Relaxed structures: Y4N2S2Se

In Y4N2S2Se, every Y atom was replaced by In, La or Lu. Each began in the structure of Y4N2S2Se, and the atoms and the lattice relaxed within its symmetry.

In4N2S2Se (C2/m), unstable to distortion according to a learned potential, relaxed in PBEsol:
{"group": "C2/m", "cell": {"a": 12.618, "b": 3.736, "c": 9.685, "beta": 128.71}, "sites": [["In", "4i", 0.0781, 0.5, 0.8543], ["In", "4i", 0.2215, 0, 0.3494], ["N", "4i", 0.1341, 0.5, 0.3648], ["S", "4i", 0.1919, 0, 0.8029], ["Se", "2a", 0, 0, 0]]}

In4N2S2Se (C2/m), unstable to distortion according to a learned potential, relaxed in r2SCAN:
{"group": "C2/m", "cell": {"a": 12.713, "b": 3.767, "c": 9.759, "beta": 129.18}, "sites": [["In", "4i", 0.0785, 0.5, 0.8544], ["In", "4i", 0.2199, 0, 0.3502], ["N", "4i", 0.134, 0.5, 0.3644], ["S", "4i", 0.1888, 0, 0.8011], ["Se", "2a", 0, 0, 0]]}

La4N2S2Se (C2/m), relaxed in PBEsol:
{"group": "C2/m", "cell": {"a": 13.657, "b": 4.058, "c": 10.502, "beta": 129.53}, "sites": [["La", "4i", 0.1072, 0, 0.3606], ["La", "4i", 0.2102, 0.5, 0.1458], ["N", "4i", 0.2087, 0.5, 0.3591], ["S", "4i", 0.1112, 0.5, 0.7783], ["Se", "2a", 0, 0, 0]]}

La4N2S2Se (C2/m), relaxed in r2SCAN:
{"group": "C2/m", "cell": {"a": 13.83, "b": 4.116, "c": 10.665, "beta": 129.67}, "sites": [["La", "4i", 0.1082, 0, 0.3611], ["La", "4i", 0.2111, 0.5, 0.1485], ["N", "4i", 0.2109, 0.5, 0.3601], ["S", "4i", 0.1107, 0.5, 0.7761], ["Se", "2a", 0, 0, 0]]}

Lu4N2S2Se (C2/m), relaxed in PBEsol:
{"group": "C2/m", "cell": {"a": 12.507, "b": 3.709, "c": 9.674, "beta": 127.63}, "sites": [["Lu", "4i", 0.0644, 0.5, 0.8461], ["Lu", "4i", 0.2382, 0, 0.3536], ["N", "4i", 0.142, 0.5, 0.365], ["S", "4i", 0.1784, 0, 0.7847], ["Se", "2a", 0, 0, 0]]}

Lu4N2S2Se (C2/m), held on the lattice of Y4N2S2Se, relaxed in HSE06:
{"group": "C2/m", "cell": {"a": 12.967, "b": 3.843, "c": 10.006, "beta": 128.29}, "sites": [["Lu", "4i", 0.0614, 0.5, 0.8428], ["Lu", "4i", 0.2367, 0, 0.3562], ["N", "4i", 0.1435, 0.5, 0.3653], ["S", "4i", 0.1756, 0, 0.7862], ["Se", "2a", 0, 0, 0]]}

Lu4N2S2Se (C2/m), held on the lattice of Y4N2S2Se, relaxed in PBEsol:
{"group": "C2/m", "cell": {"a": 12.834, "b": 3.812, "c": 9.934, "beta": 128.39}, "sites": [["Lu", "4i", 0.063, 0.5, 0.845], ["Lu", "4i", 0.2368, 0, 0.3555], ["N", "4i", 0.1439, 0.5, 0.365], ["S", "4i", 0.1768, 0, 0.7873], ["Se", "2a", 0, 0, 0]]}

Lu4N2S2Se (C2/m), held on the lattice of Y4N2S2Se, relaxed in r2SCAN:
{"group": "C2/m", "cell": {"a": 12.992, "b": 3.854, "c": 10.015, "beta": 128.26}, "sites": [["Lu", "4i", 0.0603, 0.5, 0.8413], ["Lu", "4i", 0.2368, 0, 0.3563], ["N", "4i", 0.1441, 0.5, 0.3659], ["S", "4i", 0.1735, 0, 0.7841], ["Se", "2a", 0, 0, 0]]}
